Relaxed structures: P63/mmc CuAlO2(10-10) on P4mm BaTiO3(100)

2 cells of CuAlO2(10-10) on 4 of BaTiO3(100), with [1-210] along [011]; the film is strained by +0.9% and −0.6% in the plane and −0.1% along its normal. The learned potential PET-MAD placed the film on the substrate, for up to three pairs of terminations. DFT then relaxed up to 6 Å on each side of the interface, with the rest of the substrate held and the rest of the film rigid, and the same atoms of each slab alone.

The interface (32 Al, 20 Ba, 32 Cu, 124 O and 20 Ti atoms), relaxed in r2SCAN+rVV10:
228
Lattice="3.9762 4.0379 0 -7.9523 8.0758 0 0 0 51.84" pbc="T T F"
Ba 0.01 0.02 6.737
Ba -3.967 4.058 6.737
Ba 0.01 4.058 6.737
O -1.995 6.006 6.692
O 1.981 6.006 6.692
Ba -3.966 8.096 6.737
O -5.971 10.044 6.692
O -1.995 10.044 6.692
O -0.009 1.98 8.603
Ti -1.972 2.074 8.585
Ti 2.004 2.074 8.585
O -1.99 3.969 8.595
O 1.986 3.969 8.595
O -3.985 6.018 8.603
O -0.009 6.018 8.603
Ti -5.949 6.112 8.585
Ti -1.972 6.112 8.585
O -5.966 8.007 8.595
O -1.99 8.007 8.595
O -3.985 10.056 8.603
Ba 0.004 0.014 10.643
Ba -3.973 4.052 10.643
Ba 0.004 4.052 10.643
O -1.99 6.01 10.632
O 1.986 6.01 10.632
Ba -3.973 8.089 10.643
O -5.966 10.048 10.632
O -1.99 10.048 10.632
O 0 1.974 12.603
Ti -1.988 2.087 12.603
Ti 1.988 2.087 12.603
O -1.988 3.953 12.603
O 1.988 3.953 12.603
O -3.976 6.012 12.603
O 0 6.012 12.603
Ti -5.964 6.125 12.603
Ti -1.988 6.125 12.603
O -5.964 7.991 12.603
O -1.988 7.991 12.603
O -3.976 10.05 12.603
Ba 0 0.013 14.591
Ba -3.976 4.051 14.591
Ba 0 4.051 14.591
O -1.988 6.012 14.591
O 1.988 6.012 14.591
Ba -3.976 8.088 14.591
O -5.964 10.05 14.591
O -1.988 10.05 14.591
O 0 1.974 16.579
Ti -1.988 2.087 16.579
Ti 1.988 2.087 16.579
O -1.988 3.953 16.579
O 1.988 3.953 16.579
O -3.976 6.012 16.579
O 0 6.012 16.579
Ti -5.964 6.125 16.579
Ti -1.988 6.125 16.579
O -5.964 7.991 16.579
O -1.988 7.991 16.579
O -3.976 10.05 16.579
Ba 0 0.013 18.567
Ba -3.976 4.051 18.567
Ba 0 4.051 18.567
O -1.988 6.012 18.567
O 1.988 6.012 18.567
Ba -3.976 8.088 18.567
O -5.964 10.05 18.567
O -1.988 10.05 18.567
O -0.017 2.002 20.535
O 1.971 3.982 20.527
Ti -5.994 6.114 20.534
Ti -2.009 6.104 20.477
O -5.927 7.95 20.531
O -3.897 10.037 20.546
Ti -2.063 2.109 20.605
Ti 1.886 2.139 20.553
O -1.991 3.966 20.632
O -3.882 5.975 20.563
O 0 5.988 20.607
O -1.932 7.936 20.556
O 1.958 1.99 22.405
Ba 3.959 4.047 22.424
O -5.811 5.917 22.514
Ba -3.922 8.049 22.453
O 1.898 6.03 22.601
Ba -0.078 4.104 22.807
Ba -3.924 4.028 22.863
O -2.009 6.068 22.924
O -5.945 8.033 24.119
O -3.979 10.057 24.093
O 0.088 1.868 24.362
O 2.058 3.858 24.383
Ti -6.014 6.237 24.382
Ti -5.768 10.021 24.357
Ti -1.676 1.835 24.564
Ti -2.204 6.404 24.754
O -2.176 8.209 24.772
O -4.155 6.109 24.901
O -2.152 3.565 25.031
O -0.561 5.964 25.397
O -3.049 10.989 26.262
Cu 3.456 4.199 26.449
O -5.262 9.207 26.379
O 0.066 3.619 26.536
O 2.1 5.538 26.468
Cu 1.343 2.384 26.747
Al -1.647 3.327 26.988
Al 0.263 5.352 26.981
Al -5.614 7.549 27.208
Al -3.63 9.537 27.206
O 0.627 7.068 27.804
O -1.429 5.059 27.878
O -3.907 7.803 27.89
Cu -2.657 6.417 27.992
Cu -0.628 8.422 27.959
O -1.895 9.788 27.981
Cu 0.282 1.37 28.842
O -1.016 2.697 28.802
Cu 2.324 3.455 28.845
O 0.977 4.742 28.804
O -6.298 8.146 28.806
O -4.299 10.178 28.806
Al -0.697 4.396 29.541
Al 1.288 6.421 29.537
Al -4.624 8.482 29.623
Al -2.61 10.472 29.617
O -2.378 4.083 30.389
Cu -3.647 5.429 30.405
O -0.39 6.108 30.386
O -4.927 6.789 30.414
Cu -1.662 7.446 30.404
O -2.954 8.793 30.415
Cu 1.301 2.419 31.23
O -0.004 3.745 31.231
Cu 3.292 4.432 31.229
O 1.987 5.761 31.236
O -5.338 9.158 31.226
O -3.342 11.169 31.222
Al -1.675 3.421 32.042
Al 0.313 5.44 32.042
Al -5.651 7.459 32.041
Al -3.663 9.478 32.041
O -1.365 5.12 32.859
Cu -2.668 6.451 32.859
O 0.623 7.139 32.859
O -3.973 7.78 32.859
Cu -0.68 8.47 32.859
O -1.984 9.799 32.859
Cu 0.314 1.403 33.676
O -0.99 2.733 33.677
Cu 2.302 3.422 33.676
O 0.998 4.752 33.677
O -6.335 8.148 33.676
O -4.346 10.166 33.676
Al -0.681 4.43 34.494
Al 1.307 6.449 34.494
Al -4.657 8.468 34.493
Al -2.669 10.487 34.493
O -2.359 4.11 35.312
Cu -3.662 5.442 35.312
O -0.371 6.129 35.312
O -4.966 6.771 35.312
Cu -1.674 7.46 35.312
O -2.979 8.79 35.312
Cu 1.308 2.413 36.129
O 0.004 3.743 36.129
Cu 3.297 4.432 36.129
O 1.992 5.762 36.129
O -5.341 9.157 36.128
O -3.353 11.176 36.128
Al -1.675 3.421 36.946
Al 0.313 5.44 36.946
Al -5.651 7.459 36.945
Al -3.663 9.478 36.945
O -1.365 5.12 37.764
Cu -2.668 6.451 37.764
O 0.623 7.139 37.764
O -3.973 7.78 37.764
Cu -0.68 8.47 37.764
O -1.984 9.799 37.764
Cu 0.314 1.403 38.581
O -0.99 2.733 38.581
Cu 2.302 3.422 38.581
O 0.998 4.752 38.581
O -6.335 8.148 38.58
O -4.346 10.166 38.58
Al -0.681 4.43 39.399
Al 1.307 6.449 39.399
Al -4.657 8.468 39.397
Al -2.669 10.487 39.397
O -2.355 4.097 40.213
Cu -3.661 5.442 40.217
O -0.367 6.116 40.213
O -4.971 6.783 40.214
Cu -1.673 7.461 40.217
O -2.983 8.802 40.214
O 0.018 3.742 41.047
O 2.006 5.761 41.047
O -5.355 9.157 41.045
O -3.367 11.176 41.045
Cu 1.309 2.414 41.056
Cu 3.297 4.432 41.056
Al -1.657 3.407 41.858
Al 0.331 5.426 41.858
Al -5.67 7.473 41.857
Al -3.682 9.492 41.857
O -1.369 5.116 42.615
Cu -2.668 6.451 42.617
O 0.619 7.135 42.615
O -3.97 7.782 42.614
Cu -0.68 8.47 42.617
O -1.982 9.801 42.614
Cu 0.313 1.403 43.489
Cu 2.301 3.421 43.489
O -0.997 2.752 43.594
O 0.991 4.771 43.594
O -6.331 8.127 43.592
O -4.343 10.146 43.592
Al -0.825 4.585 44.301
Al 1.163 6.604 44.301
Al -4.516 8.313 44.3
Al -2.527 10.332 44.3
O -2.361 4.112 45.117
Cu -3.664 5.441 45.14
O -0.373 6.131 45.117
O -4.969 6.768 45.115
Cu -1.675 7.46 45.14
O -2.981 8.787 45.115

The strained slab of P63/mmc CuAlO2(10-10) alone (32 Al, 32 Cu and 64 O atoms), relaxed in r2SCAN+rVV10:
128
Lattice="3.9762 4.0379 0 -7.9523 8.0758 0 0 0 32" pbc="T T F"
Cu 1.311 2.402 6.613
O 0.006 3.731 6.612
Cu 3.299 4.421 6.613
O 1.995 5.749 6.612
O -5.338 9.149 6.611
O -3.349 11.169 6.611
Al -1.526 3.254 7.43
Al 0.462 5.273 7.429
Al -5.793 7.607 7.429
Al -3.805 9.626 7.428
O -1.358 5.091 8.134
O 0.63 7.11 8.134
O -3.972 7.79 8.133
O -1.985 9.808 8.133
Cu -2.665 6.44 8.252
Cu -0.677 8.459 8.252
Cu 0.317 1.393 9.107
O -0.984 2.727 9.107
Cu 2.305 3.411 9.107
O 1.005 4.745 9.107
O -6.335 8.135 9.106
O -4.347 10.153 9.106
Al -0.698 4.437 9.863
Al 1.29 6.456 9.863
Al -4.633 8.443 9.862
Al -2.644 10.462 9.862
O -2.37 4.099 10.674
Cu -3.659 5.431 10.673
O -0.382 6.119 10.674
O -4.948 6.761 10.673
Cu -1.671 7.45 10.673
O -2.96 8.78 10.673
Cu 1.311 2.402 11.503
O 0.002 3.747 11.506
Cu 3.299 4.421 11.503
O 1.99 5.766 11.506
O -5.333 9.133 11.505
O -3.345 11.152 11.505
Al -1.671 3.411 12.323
Al 0.317 5.43 12.323
Al -5.647 7.449 12.322
Al -3.659 9.469 12.322
O -1.361 5.11 13.14
Cu -2.664 6.442 13.14
O 0.627 7.129 13.14
O -3.969 7.771 13.14
Cu -0.676 8.461 13.14
O -1.981 9.79 13.14
Cu 0.318 1.394 13.957
O -0.986 2.724 13.957
Cu 2.306 3.413 13.957
O 1.002 4.743 13.957
O -6.331 8.138 13.956
O -4.343 10.157 13.956
Al -0.677 4.421 14.775
Al 1.311 6.44 14.775
Al -4.654 8.459 14.774
Al -2.665 10.478 14.774
O -2.355 4.101 15.592
Cu -3.658 5.432 15.592
O -0.367 6.12 15.592
O -4.963 6.761 15.592
Cu -1.67 7.451 15.592
O -2.975 8.78 15.592
Cu 1.312 2.404 16.409
O 0.008 3.733 16.41
Cu 3.3 4.423 16.409
O 1.996 5.752 16.41
O -5.337 9.148 16.409
O -3.349 11.167 16.409
Al -1.671 3.411 17.227
Al 0.317 5.43 17.227
Al -5.647 7.449 17.226
Al -3.659 9.469 17.226
O -1.361 5.11 18.044
Cu -2.664 6.442 18.044
O 0.627 7.129 18.044
O -3.969 7.771 18.044
Cu -0.676 8.461 18.044
O -1.981 9.79 18.044
Cu 0.318 1.394 18.861
O -0.986 2.724 18.862
Cu 2.306 3.413 18.861
O 1.002 4.743 18.862
O -6.331 8.138 18.861
O -4.343 10.157 18.861
Al -0.677 4.421 19.679
Al 1.311 6.44 19.679
Al -4.654 8.459 19.678
Al -2.665 10.478 19.678
O -2.352 4.087 20.494
Cu -3.658 5.432 20.497
O -0.364 6.106 20.494
O -4.967 6.773 20.494
Cu -1.67 7.451 20.497
O -2.979 8.792 20.494
Cu 1.312 2.404 21.337
O 0.021 3.733 21.327
Cu 3.301 4.423 21.337
O 2.01 5.752 21.327
O -5.351 9.148 21.326
O -3.363 11.167 21.326
Al -1.654 3.398 22.138
Al 0.334 5.417 22.138
Al -5.667 7.464 22.138
Al -3.679 9.483 22.138
O -1.366 5.107 22.895
Cu -2.665 6.441 22.898
O 0.623 7.126 22.895
O -3.966 7.773 22.894
Cu -0.677 8.46 22.898
O -1.978 9.792 22.894
Cu 0.316 1.393 23.77
Cu 2.304 3.412 23.77
O -0.993 2.743 23.875
O 0.995 4.762 23.875
O -6.328 8.118 23.873
O -4.34 10.137 23.873
Al -0.821 4.576 24.582
Al 1.167 6.595 24.582
Al -4.512 8.303 24.581
Al -2.524 10.322 24.581
O -2.357 4.103 25.397
Cu -3.66 5.432 25.421
O -0.369 6.122 25.397
O -4.965 6.758 25.395
Cu -1.672 7.451 25.421
O -2.977 8.777 25.395

The interface (32 Al, 20 Ba, 32 Cu, 124 O and 20 Ti atoms), relaxed in r2SCAN+rVV10:
228
Lattice="3.9762 4.0379 0 -7.9523 8.0758 0 0 0 53.76" pbc="T T F"
O 0.096 1.929 7.145
O -3.88 5.967 7.145
O 0.096 5.967 7.145
O -3.88 10.005 7.145
O -1.941 3.887 7.167
O 2.035 3.887 7.167
O -5.917 7.925 7.167
O -1.941 7.925 7.167
Ti -2.064 2.096 7.277
Ti 1.912 2.096 7.277
Ti -6.04 6.134 7.277
Ti -2.064 6.134 7.277
Ba -0.019 4.047 9.078
Ba 3.957 4.047 9.078
Ba -3.995 8.085 9.078
Ba -0.019 8.085 9.078
O -1.966 6.004 9.157
O 2.011 6.004 9.157
O -5.942 10.042 9.157
O -1.966 10.042 9.157
O 0.048 1.962 11.145
O -1.969 3.935 11.147
O 2.007 3.935 11.147
O -3.928 6 11.145
O 0.048 6 11.145
O -5.945 7.973 11.147
O -1.969 7.973 11.147
O -3.928 10.038 11.145
Ti -2.057 2.101 11.162
Ti 1.919 2.101 11.162
Ti -6.033 6.139 11.162
Ti -2.057 6.139 11.162
Ba 0 0.013 13.131
Ba -3.976 4.051 13.131
Ba 0 4.051 13.131
O -1.988 6.012 13.131
O 1.988 6.012 13.131
Ba -3.976 8.088 13.131
O -5.964 10.05 13.131
O -1.988 10.05 13.131
O 0 1.974 15.119
Ti -1.988 2.087 15.119
Ti 1.988 2.087 15.119
O -1.988 3.953 15.119
O 1.988 3.953 15.119
O -3.976 6.012 15.119
O 0 6.012 15.119
Ti -5.964 6.125 15.119
Ti -1.988 6.125 15.119
O -5.964 7.991 15.119
O -1.988 7.991 15.119
O -3.976 10.05 15.119
Ba 0 0.013 17.107
Ba -3.976 4.051 17.107
Ba 0 4.051 17.107
O -1.988 6.012 17.107
O 1.988 6.012 17.107
Ba -3.976 8.088 17.107
O -5.964 10.05 17.107
O -1.988 10.05 17.107
O 0 1.974 19.095
Ti -1.988 2.087 19.095
Ti 1.988 2.087 19.095
O -1.988 3.953 19.095
O 1.988 3.953 19.095
O -3.976 6.012 19.095
O 0 6.012 19.095
Ti -5.964 6.125 19.095
Ti -1.988 6.125 19.095
O -5.964 7.991 19.095
O -1.988 7.991 19.095
O -3.976 10.05 19.095
Ba 0.003 4.048 21.061
Ba -3.98 4.055 21.063
O -1.987 6.011 21.066
O 1.989 6.013 21.088
Ba -7.945 8.08 21.065
Ba -3.976 8.087 21.055
O -5.967 10.05 21.068
O -1.989 10.052 21.067
O -0.007 1.98 23.108
Ti -1.979 2.07 23.105
Ti 2.012 2.06 23.126
O -1.991 3.963 23.107
O 1.99 3.969 23.111
O -3.983 6.021 23.085
O -0.001 6.017 23.103
Ti -5.955 6.112 23.13
Ti -1.995 6.127 23.119
O -5.962 8.004 23.096
O -1.991 8.016 23.091
O -3.972 10.05 23.087
Ba -0.002 4.056 24.93
Ba -0.027 0.05 25.001
Ba -3.937 4.016 24.994
O -2.024 6.046 24.999
Ba -3.965 8.087 24.963
O -5.928 10.012 25
O -1.986 10.049 25.036
O 1.984 6.016 25.053
O 0.309 1.63 27.732
Cu -1.056 2.911 27.717
O 2.333 3.691 27.732
O -2.311 4.302 27.727
Cu 1.078 5.08 27.731
O -0.286 6.36 27.731
Al 1.856 2.132 28.517
Al -1.835 5.862 28.514
Al 3.858 4.135 28.591
Al 0.142 7.893 28.589
O -3.651 5.677 29.256
O -1.666 7.696 29.258
O -6.262 8.372 29.258
O -4.277 10.39 29.256
Cu -4.957 7.024 29.354
Cu -2.971 9.044 29.353
O 1.314 2.66 30.209
Cu 0.012 3.996 30.204
O 3.301 4.68 30.243
O -1.291 5.332 30.207
Cu 2.001 6.015 30.233
O 0.699 7.35 30.242
Al -2.986 5.025 30.986
Al -1.006 7.036 30.986
Al -6.921 9.03 30.986
Al -4.941 11.042 30.986
O -2.674 6.702 31.795
Cu -3.964 8.034 31.794
O -0.686 8.722 31.795
O -5.254 9.365 31.795
Cu -1.975 10.052 31.798
O -3.264 11.382 31.796
O 0.329 1.643 32.626
Cu -0.979 2.988 32.624
O 2.314 3.659 32.626
O -2.288 4.332 32.627
Cu 1.004 5.003 32.624
O -0.303 6.348 32.626
Al -1.976 6.014 33.443
Al 0.012 8.033 33.443
Al -5.952 10.052 33.442
Al -3.964 12.071 33.442
O -3.653 5.694 34.26
Cu -4.957 7.026 34.261
O -1.665 7.713 34.26
O -6.261 8.355 34.26
Cu -2.968 9.045 34.261
O -4.273 10.374 34.26
O 1.317 2.665 35.077
Cu 0.014 3.997 35.077
O 3.305 4.684 35.077
O -1.29 5.327 35.078
Cu 2.002 6.016 35.077
O 0.698 7.346 35.078
Al -2.97 5.005 35.895
Al -0.982 7.024 35.895
Al -6.946 9.043 35.894
Al -4.958 11.062 35.894
O -2.659 6.704 36.713
Cu -3.962 8.035 36.713
O -0.671 8.723 36.713
O -5.267 9.364 36.713
Cu -1.974 10.054 36.713
O -3.279 11.383 36.713
O 0.323 1.656 37.529
Cu -0.98 2.988 37.53
O 2.311 3.675 37.529
O -2.285 4.317 37.53
Cu 1.008 5.006 37.53
O -0.297 6.336 37.53
Al -1.976 6.014 38.347
Al 0.012 8.033 38.347
Al -5.952 10.052 38.346
Al -3.964 12.071 38.346
O -3.653 5.694 39.165
Cu -4.957 7.026 39.165
O -1.665 7.713 39.165
O -6.261 8.355 39.165
Cu -2.968 9.045 39.165
O -4.273 10.374 39.165
O 1.317 2.665 39.981
Cu 0.014 3.997 39.982
O 3.305 4.684 39.981
O -1.29 5.327 39.982
Cu 2.002 6.016 39.982
O 0.698 7.346 39.982
Al -2.97 5.005 40.8
Al -0.982 7.024 40.8
Al -6.946 9.043 40.798
Al -4.958 11.062 40.798
O -2.656 6.69 41.614
Cu -3.962 8.035 41.618
O -0.668 8.709 41.614
O -5.271 9.376 41.615
Cu -1.974 10.054 41.618
O -3.284 11.395 41.615
O 0.309 1.656 42.446
O 2.297 3.675 42.446
O -2.271 4.317 42.448
O -0.283 6.336 42.448
Cu -0.98 2.988 42.457
Cu 1.008 5.007 42.457
Al -1.958 6.001 43.259
Al 0.03 8.02 43.259
Al -5.971 10.067 43.258
Al -3.983 12.086 43.258
O -3.658 5.691 44.016
Cu -4.957 7.025 44.019
O -1.67 7.71 44.016
O -6.259 8.357 44.015
Cu -2.969 9.044 44.019
O -4.271 10.376 44.015
Cu 0.012 3.996 44.89
Cu 2 6.015 44.89
O 1.321 2.645 44.993
O 3.309 4.664 44.993
O -1.297 5.346 44.995
O 0.691 7.364 44.995
Al -3.114 5.16 45.702
Al -1.126 7.179 45.702
Al -6.804 8.887 45.701
Al -4.816 10.906 45.701
O -2.662 6.705 46.518
Cu -3.964 8.035 46.541
O -0.673 8.724 46.518
O -5.27 9.361 46.516
Cu -1.976 10.054 46.541
O -3.282 11.38 46.516
